Relaxed structures from a DFT study of V on Si's site at the 30° Shockley partial in Si (Fd-3m)

They can include metastable forms and reference structures, such as a clean host or a free molecule. Learned potentials proposed many of the starting structures, and made any amorphous part.

The defect in the dipole's cell (Si575V, charge +1), relaxed in r2SCAN:
576
Lattice="20.5541 -18.8822 0.9265 19.5229 18.8822 -0.7957 0 0 15.3992" pbc="T T T"
Si 11.992 9.03 -0.322
Si 27.573 9.81 -0.26
Si 16.501 5.888 -0.151
Si 25.387 6.663 -0.162
Si 25.366 9.013 -0.18
Si 14.225 9.83 -0.219
Si 14.242 12.206 -0.216
Si 16.554 3.532 -0.08
Si 23.233 3.528 -0.053
Si 23.176 5.88 -0.115
Si 18.727 6.667 -0.119
Si 18.706 9.024 -0.142
Si 20.93 9.804 -0.133
Si 20.937 12.161 -0.112
Si 23.158 12.945 -0.133
Si 16.489 12.965 -0.135
Si 16.536 15.326 -0.077
Si 23.19 15.301 -0.072
Si 21.024 2.739 -0.036
Si 18.782 16.109 -0.037
Si 12.382 -0.414 0.144
Si 18.923 -0.398 0.088
Si 14.556 0.387 0.073
Si 21.131 0.386 0.074
Si 12.424 -2.781 0.268
Si 25.758 -2.754 0.272
Si 28.091 -6.666 0.41
Si 10.29 -6.039 0.438
Si 10.285 -3.729 0.437
Si 30.324 -5.843 0.507
Si 30.337 -3.454 0.459
Si 8.052 -6.737 0.556
Si 5.875 -2.78 0.669
Si 32.595 -2.697 0.804
Si 5.949 -0.398 0.842
Si 3.784 0.404 0.926
Si 39.49 -0.401 1.023
Si 37.278 0.401 1.044
Si 32.779 -0.344 1.192
Si 4.062 2.759 1.155
Si 6.331 3.524 1.241
Si 6.377 5.889 1.318
Si 33.11 3.62 1.428
Si 33.137 5.955 1.485
Si 8.626 6.642 1.518
Si 28.694 6.733 1.646
Si 28.689 9.066 1.65
Si 10.876 9.835 1.578
Si 9.184 -0.627 1.718
Si 10.952 2.691 1.682
Si 30.908 2.884 1.695
Si 13.138 5.878 1.681
Si 15.354 9.038 1.721
Si 13.177 3.515 1.765
Si 26.542 3.55 1.82
Si 19.845 5.881 1.816
Si 26.504 5.9 1.759
Si 15.367 6.673 1.754
Si 22.062 6.663 1.811
Si 22.038 9.015 1.791
Si 17.588 9.813 1.777
Si 24.255 9.795 1.755
Si 24.254 12.144 1.775
Si 17.601 12.173 1.794
Si 19.832 12.953 1.819
Si 17.684 2.745 1.869
Si 24.348 2.745 1.877
Si 19.902 3.526 1.878
Si 19.878 15.311 1.88
Si 22.106 16.102 1.873
Si 15.604 -0.4 2.047
Si 22.268 -0.404 2
Si 28.815 -0.386 1.979
Si 11.247 0.364 2.04
Si 17.811 0.392 2.013
Si 24.466 0.392 1.981
Si 17.948 -16.122 2.078
Si 20.179 -15.326 2.065
Si 20.237 -12.968 2.145
Si 20.18 -3.538 2.12
Si 15.73 -2.753 2.132
Si 22.397 -2.756 2.13
Si 15.825 -12.154 2.202
Si 22.468 -12.185 2.165
Si 15.825 -9.806 2.231
Si 22.486 -9.825 2.197
Si 18.041 -9.026 2.193
Si 24.719 -9.047 2.246
Si 18.018 -6.673 2.182
Si 24.709 -6.685 2.228
Si 13.574 -5.904 2.246
Si 20.235 -5.892 2.174
Si 13.53 -3.551 2.195
Si 26.903 -3.536 2.234
Si 26.94 -5.898 2.307
Si 9.169 -2.888 2.329
Si 29.125 -2.713 2.308
Si 30.876 0.614 2.258
Si 29.202 -9.857 2.403
Si 11.39 -9.06 2.356
Si 11.378 -6.723 2.375
Si 31.452 -6.665 2.462
Si 6.944 -5.965 2.502
Si 6.96 -3.625 2.545
Si 33.697 -5.902 2.642
Si 33.744 -3.538 2.703
Si 7.249 0.359 2.696
Si 36.008 -2.772 2.794
Si 2.7 -0.409 2.834
Si 0.504 0.397 2.868
Si 36.272 -0.415 2.992
Si 34.11 0.395 3.041
Si 7.475 2.7 3.15
Si 34.201 2.768 3.291
Si 32.031 6.724 3.429
Si 9.747 3.427 3.537
Si 9.753 5.819 3.478
Si 11.993 9.025 3.531
Si 29.79 3.723 3.58
Si 29.793 6.03 3.57
Si 11.988 6.644 3.579
Si 14.232 9.81 3.64
Si 27.581 9.814 3.601
Si 14.323 2.736 3.733
Si 27.657 2.766 3.736
Si 16.495 5.89 3.701
Si 23.183 5.883 3.738
Si 18.723 6.667 3.733
Si 25.391 6.677 3.689
Si 18.704 9.026 3.708
Si 25.368 9.026 3.675
Si 20.93 9.807 3.718
Si 14.256 12.176 3.651
Si 20.94 12.165 3.737
Si 23.165 12.946 3.716
Si 16.496 12.951 3.725
Si 21.029 2.741 3.816
Si 16.549 3.53 3.774
Si 23.234 3.53 3.797
Si 16.551 15.31 3.791
Si 23.208 15.304 3.774
Si 18.789 16.103 3.823
Si 18.96 -0.396 3.934
Si 25.526 -0.405 3.944
Si 21.164 0.389 3.923
Si 27.694 0.4 3.876
Si 21.27 -16.121 3.98
Si 16.883 -15.312 4.031
Si 23.514 -15.328 4.013
Si 19.06 -2.75 4.035
Si 14.447 0.386 3.955
Si 16.921 -12.957 4.106
Si 23.575 -12.968 4.092
Si 19.14 -12.173 4.08
Si 19.148 -9.817 4.113
Si 21.371 -9.036 4.119
Si 21.352 -6.68 4.107
Si 16.907 -5.891 4.108
Si 23.577 -5.903 4.137
Si 16.852 -3.539 4.058
Si 23.526 -3.547 4.076
Si 12.418 -2.775 4.126
Si 25.745 -2.753 4.119
Si 12.231 -0.429 4.05
Si 25.818 -12.194 4.16
Si 12.512 -9.828 4.25
Si 25.844 -9.827 4.184
Si 14.718 -9.026 4.166
Si 14.696 -6.678 4.158
Si 28.084 -9.048 4.301
Si 28.093 -6.668 4.255
Si 10.246 -5.914 4.297
Si 30.331 -5.848 4.348
Si 10.226 -3.553 4.302
Si 30.347 -3.459 4.288
Si 8.046 -6.724 4.416
Si 5.914 -2.803 4.514
Si 32.634 -2.742 4.625
Si 6.118 -0.438 4.632
Si 3.904 0.385 4.733
Si 30.941 0.606 4.716
Si 33 -0.409 4.941
Si 39.503 -0.411 4.923
Si 37.321 0.398 4.963
Si 4.078 2.748 4.995
Si 6.342 3.512 5.074
Si 33.141 3.617 5.242
Si 6.384 5.881 5.159
Si 33.148 5.953 5.321
Si 30.949 2.853 5.39
Si 8.63 6.639 5.364
Si 10.875 9.836 5.428
Si 10.923 2.677 5.547
Si 13.128 5.868 5.536
Si 28.7 6.722 5.529
Si 28.693 9.058 5.52
Si 13.16 3.499 5.62
Si 26.505 5.899 5.61
Si 15.36 6.664 5.611
Si 15.352 9.03 5.583
Si 22.038 9.015 5.643
Si 17.587 9.806 5.631
Si 24.255 9.793 5.611
Si 24.248 12.142 5.634
Si 29.005 -0.365 5.714
Si 17.691 2.747 5.719
Si 24.35 2.741 5.73
Si 19.909 3.528 5.731
Si 26.542 3.548 5.651
Si 19.848 5.882 5.667
Si 22.066 6.662 5.662
Si 17.606 12.166 5.652
Si 19.837 12.95 5.672
Si 19.887 15.308 5.735
Si 22.117 16.103 5.72
Si 17.838 0.394 5.84
Si 17.962 -16.117 5.935
Si 20.187 -15.319 5.923
Si 15.639 -0.4 5.856
Si 22.261 -0.405 5.879
Si 24.46 0.39 5.868
Si 20.239 -12.962 5.998
Si 15.833 -12.152 6.046
Si 22.469 -12.177 6.017
Si 22.489 -9.817 6.047
Si 18.043 -9.025 6.044
Si 18.017 -6.672 6.036
Si 20.235 -5.892 6.026
Si 13.537 -3.555 6.044
Si 20.179 -3.538 5.973
Si 15.735 -2.754 5.975
Si 22.396 -2.757 5.982
Si 11.09 0.345 5.99
Si 15.828 -9.804 6.08
Si 24.723 -9.039 6.097
Si 24.717 -6.676 6.075
Si 13.579 -5.907 6.088
Si 26.923 -3.52 6.071
Si 29.158 -2.698 6.138
Si 11.391 -9.065 6.179
Si 11.381 -6.729 6.176
Si 26.952 -5.887 6.15
Si 29.202 -9.86 6.251
Si 31.447 -6.663 6.312
Si 9.142 -2.877 6.308
Si 6.938 -5.97 6.367
Si 6.942 -3.63 6.43
Si 33.697 -5.915 6.496
Si 33.747 -3.555 6.554
Si 36.004 -2.773 6.649
Si 7.083 0.388 6.647
Si 2.763 -0.409 6.651
Si 0.568 0.395 6.709
Si 36.21 -0.41 6.873
Si 34.033 0.428 6.899
Si 9.137 -0.624 6.959
Si 7.445 2.718 7.019
Si 34.185 2.782 7.136
Si 9.745 5.826 7.332
Si 32.041 6.72 7.269
Si 9.731 3.437 7.393
Si 29.856 3.544 7.387
Si 29.847 5.902 7.405
Si 11.983 6.648 7.43
Si 11.991 9.029 7.382
Si 25.394 6.661 7.543
Si 25.368 9.011 7.529
Si 14.228 9.819 7.497
Si 27.579 9.798 7.46
Si 14.249 12.19 7.517
Si 14.333 2.735 7.579
Si 27.673 2.764 7.562
Si 16.553 3.533 7.622
Si 16.499 5.89 7.552
Si 23.182 5.878 7.592
Si 18.725 6.668 7.583
Si 18.705 9.025 7.562
Si 20.929 9.805 7.57
Si 20.936 12.162 7.593
Si 23.156 12.945 7.57
Si 16.494 12.955 7.577
Si 16.548 15.313 7.647
Si 23.189 15.302 7.632
Si 27.886 0.426 7.66
Si 21.033 2.738 7.672
Si 23.245 3.526 7.652
Si 18.791 16.105 7.675
Si 21.286 -16.12 7.83
Si 12.379 -0.414 7.844
Si 18.932 -0.398 7.798
Si 25.671 -0.403 7.764
Si 14.552 0.387 7.774
Si 21.144 0.386 7.787
Si 16.88 -15.314 7.882
Si 23.527 -15.329 7.856
Si 23.581 -12.969 7.937
Si 19.14 -12.173 7.932
Si 16.846 -3.536 7.91
Si 23.539 -3.539 7.921
Si 19.056 -2.751 7.887
Si 16.919 -12.958 7.955
Si 25.824 -12.199 8.005
Si 19.15 -9.816 7.964
Si 25.846 -9.829 8.031
Si 14.714 -9.031 8.016
Si 21.375 -9.033 7.97
Si 14.687 -6.682 8.011
Si 21.359 -6.676 7.956
Si 16.899 -5.891 7.96
Si 23.586 -5.897 7.984
Si 12.423 -2.782 7.969
Si 25.768 -2.755 7.961
Si 12.5 -9.817 8.096
Si 28.085 -9.048 8.149
Si 28.092 -6.667 8.103
Si 10.289 -6.038 8.14
Si 10.283 -3.729 8.139
Si 30.337 -3.45 8.135
Si 30.327 -5.843 8.201
Si 8.054 -6.744 8.27
Si 5.873 -2.778 8.372
Si 32.625 -2.764 8.474
Si 5.945 -0.397 8.547
Si 3.778 0.405 8.634
Si 32.999 -0.44 8.803
Si 39.53 -0.408 8.76
Si 37.333 0.396 8.808
Si 4.061 2.759 8.858
Si 6.33 3.525 8.941
Si 6.376 5.89 9.018
Si 33.151 3.604 9.114
Si 33.148 5.944 9.167
Si 8.625 6.644 9.219
Si 30.962 2.821 9.322
Si 10.874 9.841 9.279
Si 9.182 -0.626 9.416
Si 10.95 2.691 9.381
Si 13.136 5.878 9.382
Si 28.731 6.661 9.353
Si 15.353 9.035 9.434
Si 28.707 9.02 9.363
Si 13.174 3.515 9.465
Si 26.581 3.531 9.499
Si 19.844 5.88 9.517
Si 26.522 5.885 9.463
Si 15.365 6.671 9.46
Si 22.062 6.662 9.511
Si 22.038 9.015 9.492
Si 17.586 9.812 9.482
Si 24.255 9.794 9.458
Si 24.254 12.144 9.477
Si 17.6 12.172 9.506
Si 19.831 12.953 9.525
Si 17.683 2.743 9.57
Si 24.376 2.737 9.583
Si 19.902 3.526 9.579
Si 19.878 15.31 9.593
Si 22.106 16.103 9.58
Si 15.601 -0.402 9.747
Si 22.308 -0.404 9.709
Si 28.912 -0.401 9.663
Si 11.244 0.364 9.739
Si 17.808 0.39 9.713
Si 24.533 0.387 9.678
Si 31.087 0.507 9.672
Si 17.962 -16.118 9.785
Si 20.189 -15.323 9.77
Si 20.241 -12.965 9.847
Si 20.187 -3.535 9.82
Si 15.728 -2.756 9.832
Si 22.41 -2.757 9.829
Si 15.834 -12.157 9.898
Si 22.471 -12.182 9.865
Si 15.827 -9.808 9.928
Si 22.489 -9.822 9.897
Si 18.044 -9.025 9.892
Si 24.722 -9.045 9.945
Si 18.021 -6.672 9.882
Si 24.713 -6.681 9.925
Si 13.573 -5.909 9.945
Si 20.241 -5.89 9.874
Si 13.529 -3.555 9.895
Si 26.913 -3.536 9.92
Si 26.946 -5.9 10.003
Si 9.168 -2.886 10.029
Si 29.144 -2.733 10.012
Si 29.2 -9.855 10.104
Si 11.393 -9.071 10.052
Si 11.377 -6.73 10.074
Si 31.445 -6.657 10.166
Si 6.943 -5.963 10.205
Si 6.96 -3.623 10.247
Si 33.684 -5.88 10.36
Si 33.71 -3.506 10.442
Si 7.25 0.361 10.395
Si 35.989 -2.768 10.501
Si 2.705 -0.41 10.553
Si 0.511 0.396 10.601
Si 36.23 -0.412 10.725
Si 34.043 0.384 10.802
Si 7.476 2.702 10.85
Si 34.203 2.759 10.996
Si 32.057 6.703 11.123
Si 9.747 3.429 11.237
Si 9.753 5.821 11.178
Si 11.991 9.029 11.231
Si 29.869 3.597 11.282
Si 29.841 5.955 11.302
Si 11.987 6.648 11.279
Si 14.225 9.823 11.346
Si 27.586 9.801 11.294
Si 14.32 2.735 11.431
Si 27.675 2.752 11.45
Si 16.494 5.885 11.401
Si 23.186 5.879 11.434
Si 18.721 6.666 11.432
Si 25.398 6.666 11.387
Si 18.704 9.024 11.41
Si 25.371 9.018 11.372
Si 20.929 9.806 11.418
Si 14.241 12.196 11.363
Si 20.942 12.164 11.439
Si 23.165 12.947 11.416
Si 16.485 12.962 11.43
Si 21.033 2.739 11.513
Si 16.545 3.527 11.472
Si 23.243 3.525 11.494
Si 16.529 15.323 11.501
Si 23.211 15.305 11.475
Si 18.773 16.105 11.528
Si 18.962 -0.399 11.628
Si 21.17 0.387 11.614
Si 27.769 0.38 11.582
Si 21.271 -16.119 11.689
Si 16.883 -15.311 11.734
Si 23.514 -15.327 11.717
Si 19.061 -2.753 11.733
Si 12.227 -0.431 11.749
Si 25.568 -0.43 11.671
Si 14.442 0.384 11.653
Si 16.921 -12.956 11.808
Si 23.575 -12.967 11.794
Si 19.141 -12.171 11.781
Si 19.15 -9.814 11.814
Si 21.375 -9.033 11.819
Si 21.358 -6.675 11.807
Si 16.905 -5.896 11.808
Si 23.588 -5.899 11.838
Si 16.851 -3.542 11.756
Si 23.538 -3.541 11.777
Si 12.417 -2.777 11.825
Si 25.777 -2.774 11.828
V 30.145 1.089 11.791
Si 25.817 -12.194 11.861
Si 12.508 -9.841 11.947
Si 25.843 -9.826 11.885
Si 14.717 -9.037 11.865
Si 14.694 -6.686 11.858
Si 28.081 -9.048 12.003
Si 28.087 -6.669 11.958
Si 10.246 -5.918 11.995
Si 10.226 -3.556 12.001
Si 30.332 -3.465 12.002
Si 8.049 -6.732 12.111
Si 30.316 -5.848 12.053
Si 5.915 -2.798 12.213
Si 32.54 -2.582 12.304
Si 6.126 -0.435 12.334
Si 3.916 0.387 12.438
Si 32.444 -0.141 12.475
Si 39.464 -0.409 12.641
Si 37.264 0.399 12.694
Si 4.081 2.75 12.697
Si 6.345 3.515 12.775
Si 33.128 3.621 12.946
Si 6.385 5.883 12.86
Si 33.145 5.957 13.036
Si 8.631 6.642 13.064
Si 10.874 9.842 13.128
Si 10.924 2.677 13.246
Si 13.127 5.868 13.234
Si 28.706 6.695 13.232
Si 28.697 9.042 13.206
Si 30.991 2.742 13.276
Si 13.16 3.5 13.319
Si 26.506 5.887 13.307
Si 15.36 6.664 13.309
Si 15.352 9.029 13.278
Si 22.038 9.014 13.338
Si 17.586 9.808 13.329
Si 24.254 9.792 13.305
Si 24.25 12.141 13.329
Si 17.604 12.169 13.347
Si 17.688 2.744 13.414
Si 24.353 2.742 13.427
Si 19.905 3.526 13.424
Si 26.558 3.531 13.378
Si 19.847 5.881 13.363
Si 22.064 6.661 13.356
Si 19.835 12.952 13.369
Si 19.885 15.31 13.431
Si 22.115 16.103 13.417
Si 17.834 0.392 13.532
Si 17.947 -16.118 13.643
Si 20.177 -15.32 13.627
Si 15.636 -0.402 13.551
Si 22.259 -0.408 13.565
Si 29.164 -0.271 13.576
Si 24.462 0.391 13.571
Si 20.236 -12.962 13.7
Si 15.833 -12.155 13.749
Si 22.467 -12.175 13.718
Si 22.491 -9.813 13.748
Si 18.042 -9.026 13.744
Si 18.017 -6.674 13.735
Si 20.235 -5.893 13.726
Si 13.536 -3.558 13.743
Si 20.18 -3.538 13.671
Si 15.734 -2.756 13.673
Si 22.399 -2.759 13.682
Si 11.092 0.345 13.689
Si 15.826 -9.807 13.782
Si 24.726 -9.032 13.798
Si 24.725 -6.665 13.779
Si 13.578 -5.911 13.787
Si 26.948 -3.494 13.793
Si 11.392 -9.072 13.878
Si 11.381 -6.734 13.874
Si 26.963 -5.871 13.857
Si 29.192 -2.651 13.867
Si 29.202 -9.857 13.952
Si 31.439 -6.656 14.013
Si 9.144 -2.877 14.006
Si 6.937 -5.966 14.057
Si 6.943 -3.628 14.124
Si 33.666 -5.844 14.181
Si 33.681 -3.453 14.232
Si 35.955 -2.741 14.343
Si 2.763 -0.409 14.346
Si 7.091 0.389 14.347
Si 0.566 0.396 14.401
Si 36.001 -0.368 14.543
Si 33.731 0.447 14.541
Si 9.142 -0.624 14.66
Si 7.449 2.719 14.719
Si 34.136 2.771 14.862
Si 9.747 5.827 15.031
Si 32.034 6.727 14.982
Si 9.734 3.438 15.093
Si 29.836 3.587 15.148
Si 29.832 5.935 15.131
Si 11.985 6.649 15.129
Si 14.334 2.734 15.277
Si 27.661 2.76 15.305
Si 27.81 0.411 15.382
Si 21.284 -16.12 15.528
Si 25.611 -0.407 15.482
Si 16.846 -15.322 15.584
Si 23.525 -15.329 15.555
Si 23.58 -12.969 15.636
Si 19.13 -12.178 15.633
Si 16.844 -3.537 15.608
Si 23.532 -3.543 15.625
Si 19.054 -2.751 15.585
Si 16.907 -12.965 15.661
Si 25.823 -12.199 15.704
Si 19.146 -9.82 15.664
Si 25.846 -9.829 15.732
Si 14.713 -9.029 15.717
Si 21.37 -9.037 15.67
Si 14.686 -6.68 15.711
Si 21.355 -6.679 15.656
Si 16.898 -5.89 15.659
Si 23.582 -5.9 15.687
Si 12.498 -9.812 15.801
Si 28.084 -9.047 15.85
